Relaxed structures from a DFT study of Zr on Si's site in SiC (P63mc)

They can include metastable forms and reference structures, such as a clean host or a free molecule. Learned potentials proposed many of the starting structures, and made any amorphous part.

A periodic cell (C48Si47Zr, charge -2), relaxed in HSE06:
96
Lattice="0 0 10.0772 9.2335 5.3309 0 0 10.6619 0" pbc="T T T"
Si 3.094 5.329 0.001
Si 6.164 10.676 0.001
C 1.547 2.671 1.888
C 4.62 2.667 1.88
C 0.005 5.334 1.882
C 3.081 5.332 1.889
C 6.152 5.337 1.889
C 1.548 7.994 1.887
C 4.622 7.998 1.882
C 7.698 8.003 1.887
C 3.087 10.665 1.888
C 6.159 10.664 1.889
C 7.699 13.321 1.889
C 0.011 10.667 1.984
Si 0.007 1.762 2.529
Si 3.075 1.775 2.518
Si 1.54 4.442 2.516
Si 4.615 4.442 2.518
Si 7.705 4.448 2.517
Si 0.001 7.109 2.518
Si 3.085 7.105 2.518
Si 6.157 7.108 2.519
Si 1.53 9.787 2.531
Si 4.618 9.774 2.516
Si 7.696 9.779 2.518
Si 6.155 12.438 2.517
C 3.062 1.768 4.409
C 1.529 4.441 4.407
C 4.598 4.429 4.404
C 7.665 4.426 4.423
C 3.077 7.101 4.404
C 6.146 7.104 4.408
C 9.215 7.113 4.433
C 1.534 9.755 4.433
C 4.611 9.766 4.407
C 7.687 9.777 4.404
C 6.135 12.431 4.404
C 9.225 12.433 4.408
Si 1.528 2.662 5.037
Si 4.602 2.657 5.037
Si 3.073 5.327 5.037
Si 6.134 5.324 5.029
Si 1.538 7.982 5.031
Si 4.614 7.988 5.04
Si 7.681 8.004 5.03
Si 3.07 10.653 5.037
Si 6.151 10.659 5.037
Si 9.225 10.663 5.039
Si 7.678 13.313 5.03
Si 9.222 5.324 5.061
C 1.538 2.685 6.912
C 4.616 2.665 6.921
C 3.077 5.326 6.918
C 6.13 5.328 6.902
C 1.554 7.968 6.903
C 4.61 7.994 6.927
C 7.678 8.023 6.903
C 3.095 10.651 6.912
C 6.151 10.663 6.918
C 9.229 10.657 6.926
C 7.68 13.307 6.903
C 9.23 5.329 6.996
Si 1.592 0.919 7.539
Si 7.637 6.253 7.524
Si 0.001 8.818 7.525
Si 3.085 3.56 7.556
Si 6.168 3.56 7.55
Si 1.546 6.202 7.552
Si 4.607 6.219 7.55
Si 3.075 8.885 7.553
Si 6.144 8.899 7.552
Si 9.232 8.881 7.552
Si 7.69 11.542 7.55
Si 4.627 11.553 7.557
C 0.016 3.553 9.449
C 3.124 3.587 9.449
C 6.187 3.572 9.441
C 1.575 6.176 9.449
C 7.463 6.388 9.351
C 0.032 8.603 9.353
C 3.086 8.898 9.45
C 6.138 8.937 9.449
C 4.67 11.573 9.449
C 1.758 11.675 9.383
C 4.589 6.235 9.452
C 7.696 11.519 9.452
Zr 9.167 5.296 9.848
Si 1.588 2.692 10.075
Si 4.642 2.679 10.068
Si 0.015 5.328 10.068
Si 6.125 5.352 10.074
Si 1.574 7.942 10.07
Si 4.622 8.011 10.068
Si 7.666 8.053 10.07
Si 3.128 10.69 10.074
Si 7.7 13.292 10.074

A periodic cell (C48Si47Zr), relaxed in DD-RSH-CAM:
96
Lattice="0 0 10.0772 9.2335 5.3309 0 0 10.6619 0" pbc="T T T"
Si 3.078 5.332 0.004
Si 6.157 10.662 0.003
C 1.537 2.667 1.889
C -0.001 5.333 1.885
C 3.078 5.331 1.89
C 6.155 5.328 1.888
C 1.541 8 1.888
C 4.617 7.995 1.885
C 7.695 7.997 1.889
C 3.079 10.662 1.889
C 6.155 10.662 1.89
C 4.618 13.327 1.885
C 7.694 13.328 1.888
C 0 0.001 2.061
Si 3.077 1.778 2.519
Si 1.537 4.447 2.518
Si 4.612 4.439 2.518
Si 0 7.108 2.519
Si 3.079 7.106 2.519
Si 6.154 7.106 2.519
Si 4.618 9.77 2.518
Si 7.693 9.777 2.518
Si 6.152 12.436 2.518
Si 7.685 4.436 2.559
Si 9.232 7.119 2.559
Si 1.548 9.77 2.559
C 3.075 1.777 4.413
C 4.61 4.437 4.408
C 7.681 4.434 4.45
C 1.536 4.45 4.409
C 0.001 7.112 4.413
C 3.084 7.105 4.409
C 6.157 7.105 4.413
C 4.622 9.769 4.409
C 7.694 9.78 4.409
C 6.149 12.436 4.408
C 9.231 7.125 4.45
C 1.553 9.767 4.45
Si 1.543 2.679 5.037
Si 3.078 5.33 5.032
Si 6.142 5.326 5.038
Si 1.55 7.988 5.038
Si 4.62 7.995 5.037
Si 7.689 8.01 5.038
Si 3.093 10.66 5.038
Si 6.155 10.662 5.033
Si 9.232 10.667 5.036
Si 4.615 13.325 5.036
Si 7.685 13.317 5.038
Si 0.001 0.001 5.057
C 1.544 2.684 6.914
C 4.618 2.667 6.926
C 0 5.33 6.925
C 3.077 5.331 6.918
C 6.137 5.327 6.914
C 1.553 7.982 6.914
C 4.616 7.996 6.926
C 7.687 8.014 6.914
C 3.097 10.66 6.915
C 6.156 10.662 6.919
C 7.683 13.313 6.914
C -0.001 0 6.987
Si 1.589 0.918 7.535
Si 7.644 6.249 7.534
Si 0.002 8.827 7.533
Si 0 3.554 7.553
Si 3.085 3.561 7.557
Si 1.543 6.21 7.557
Si 4.607 6.221 7.558
Si 3.079 8.887 7.553
Si 6.149 8.894 7.559
Si 7.692 11.541 7.558
Si 4.628 11.554 7.558
Si 6.158 14.216 7.553
C 1.734 1.001 9.38
C 7.497 6.336 9.378
C 0.005 8.657 9.378
C 0.001 3.543 9.45
C 3.109 3.582 9.452
C 6.17 3.561 9.451
C 1.552 6.179 9.451
C 4.576 6.23 9.452
C 3.07 8.892 9.45
C 6.127 8.917 9.453
C 7.686 11.51 9.453
C 4.657 11.563 9.453
Zr 9.231 5.33 10.005
Si 1.577 2.704 10.072
Si 4.625 2.671 10.074
Si 0.001 5.321 10.074
Si 6.101 5.345 10.071
Si 1.557 7.942 10.071
Si 4.608 8.001 10.074
Si 7.656 8.038 10.071
Si 3.13 10.677 10.072
Si 7.682 13.274 10.071

A periodic cell (C48Si47Zr, charge -1, net moment 1 μB), relaxed in DD-RSH-CAM:
96
Lattice="0 0 10.0772 9.2335 5.3309 0 0 10.6619 0" pbc="T T T"
Si 3.082 5.331 0.005
Si 6.136 5.329 0.002
Si 6.157 10.666 0.005
Si 7.681 13.312 0.003
C 1.544 2.671 1.892
C 4.621 2.668 1.885
C 0.003 5.33 1.886
C 3.079 5.332 1.89
C 6.149 5.339 1.894
C 1.54 7.998 1.888
C 4.618 8 1.886
C 7.697 7.997 1.888
C 3.085 10.663 1.892
C 6.157 10.663 1.891
C 7.697 13.318 1.895
C 0.022 0.012 2.08
Si 3.078 1.778 2.518
Si 1.541 4.445 2.513
Si 4.614 4.448 2.518
Si 7.694 4.443 2.512
Si 3.084 7.104 2.515
Si 6.15 7.106 2.519
Si 4.62 9.774 2.513
Si 7.693 9.78 2.515
Si 6.158 12.435 2.518
Si 9.228 12.436 2.519
Si 0.008 1.786 2.558
Si 1.55 9.776 2.558
C 3.071 1.773 4.414
C 1.537 4.449 4.41
C 4.607 4.435 4.409
C 7.676 4.432 4.433
C 0 7.11 4.414
C 3.085 7.103 4.408
C 6.157 7.108 4.414
C 9.23 7.128 4.45
C 1.554 9.76 4.45
C 4.621 9.769 4.41
C 7.693 9.782 4.408
C 6.144 12.435 4.409
Si 1.54 2.677 5.041
Si 4.611 2.662 5.036
Si 0 5.336 5.037
Si 3.079 5.329 5.034
Si 6.145 5.324 5.032
Si 9.228 5.328 5.047
Si 1.55 7.985 5.038
Si 4.621 7.994 5.037
Si 7.691 8.012 5.038
Si 3.088 10.656 5.04
Si 6.155 10.664 5.034
Si 7.683 13.322 5.032
C 1.544 2.683 6.918
C 4.615 2.665 6.923
C 0 5.333 6.927
C 3.079 5.33 6.921
C 6.135 5.327 6.909
C 1.555 7.98 6.912
C 4.619 7.996 6.926
C 7.689 8.019 6.912
C 3.095 10.657 6.917
C 6.155 10.663 6.921
C 7.68 13.312 6.909
C 9.23 5.329 6.977
Si 1.583 0.914 7.546
Si 7.644 6.25 7.529
Si 0.001 8.826 7.529
Si -0.001 3.556 7.556
Si 3.084 3.56 7.564
Si 6.154 3.553 7.552
Si 1.544 6.211 7.563
Si 4.611 6.22 7.568
Si 3.079 8.883 7.556
Si 6.151 8.894 7.563
Si 7.693 11.545 7.568
Si 4.625 11.553 7.563
C 1.731 0.999 9.386
C 6.152 3.553 9.441
C 7.488 6.349 9.361
C 0.009 8.641 9.361
C 0 3.55 9.451
C 3.101 3.581 9.456
C 1.555 6.181 9.454
C 4.585 6.225 9.46
C 3.074 8.887 9.451
C 6.131 8.92 9.454
C 7.684 11.521 9.46
C 4.652 11.557 9.456
Zr 9.202 5.312 10.016
Si 1.57 2.698 10.075
Si 4.62 2.668 10.071
Si 1.556 7.945 10.067
Si 4.611 7.999 10.074
Si 7.659 8.037 10.067
Si 3.122 10.673 10.074
Si 9.232 10.657 10.074

A periodic cell (C48Si47Zr, charge -2), relaxed in DD-RSH-CAM:
96
Lattice="0 0 10.0772 9.2335 5.3309 0 0 10.6619 0" pbc="T T T"
Si 3.094 5.33 -0.001
Si 6.164 10.675 -0.001
C 1.547 2.669 1.887
C 4.621 2.667 1.879
C 0.004 5.333 1.881
C 3.081 5.331 1.888
C 6.154 5.336 1.887
C 1.546 7.995 1.886
C 4.621 7.998 1.881
C 7.697 8.002 1.886
C 3.086 10.665 1.887
C 6.159 10.663 1.888
C 7.7 13.322 1.887
C 0.01 10.666 1.985
Si 0.007 1.763 2.532
Si 3.076 1.775 2.518
Si 1.54 4.442 2.516
Si 4.615 4.442 2.518
Si 7.704 4.447 2.521
Si 0.001 7.107 2.519
Si 3.083 7.105 2.518
Si 6.155 7.108 2.519
Si 1.531 9.785 2.533
Si 4.617 9.774 2.516
Si 7.695 9.778 2.518
Si 6.155 12.438 2.517
C 3.063 1.768 4.41
C 1.528 4.441 4.407
C 4.598 4.43 4.404
C 7.666 4.427 4.426
C 3.076 7.101 4.404
C 6.146 7.104 4.408
C 9.215 7.113 4.434
C 1.534 9.755 4.434
C 4.611 9.766 4.407
C 7.687 9.776 4.403
C 6.135 12.431 4.403
C 9.225 12.433 4.408
Si 1.529 2.663 5.038
Si 4.603 2.658 5.037
Si 3.073 5.327 5.037
Si 6.134 5.324 5.03
Si 1.538 7.981 5.031
Si 4.613 7.988 5.04
Si 7.681 8.004 5.031
Si 3.071 10.654 5.037
Si 6.151 10.659 5.037
Si 9.224 10.663 5.039
Si 7.678 13.313 5.031
Si 9.223 5.324 5.063
C 1.538 2.685 6.912
C 4.616 2.665 6.922
C 3.076 5.326 6.918
C 6.13 5.328 6.903
C 1.553 7.969 6.904
C 4.61 7.994 6.926
C 7.678 8.022 6.904
C 3.095 10.651 6.912
C 6.151 10.663 6.918
C 9.229 10.657 6.925
C 7.679 13.307 6.904
C 9.229 5.329 7
Si 1.593 0.919 7.538
Si 6.168 3.56 7.549
Si 4.606 6.219 7.548
Si 7.637 6.253 7.524
Si 0.001 8.818 7.525
Si 7.69 11.542 7.549
Si 3.085 3.561 7.556
Si 1.545 6.202 7.551
Si 3.075 8.885 7.551
Si 6.144 8.899 7.551
Si 9.232 8.881 7.551
Si 4.628 11.553 7.556
C 0.016 3.552 9.448
C 3.125 3.587 9.449
C 6.189 3.573 9.441
C 1.575 6.177 9.448
C 7.468 6.383 9.354
C 0.031 8.61 9.355
C 3.086 8.899 9.448
C 6.138 8.937 9.448
C 4.671 11.573 9.448
C 1.756 11.674 9.384
C 4.588 6.236 9.451
C 7.697 11.517 9.451
Zr 9.176 5.301 9.857
Si 1.589 2.694 10.074
Si 4.643 2.68 10.067
Si 0.016 5.327 10.067
Si 6.123 5.354 10.072
Si 1.573 7.943 10.069
Si 4.622 8.011 10.067
Si 7.667 8.052 10.069
Si 3.13 10.689 10.073
Si 7.7 13.289 10.072
